Relaxed surfaces of TeGaGe (R-3m)

Miller indices refer to the conventional cell with roughly a = 4.0 Å, c = 34.7 Å. A slab's termination, or an adsorbate's site, needn't be the most stable one. Unless it was free, the lattice is the bulk crystal's, which may come from another functional.

A (0001) slab (2 Ga, 2 Ge and 2 Te atoms), relaxed in r2SCAN+rVV10:
6
Lattice="4.0496 0 0 -2.0248 3.5071 0 0 0 22.43" pbc="T T F"
Te 0 0 7.131
Ga 2.025 1.169 8.39
Ge 2.025 1.169 10.816
Ge 0 2.338 11.614
Ga 0 2.338 14.04
Te 0 0 15.299
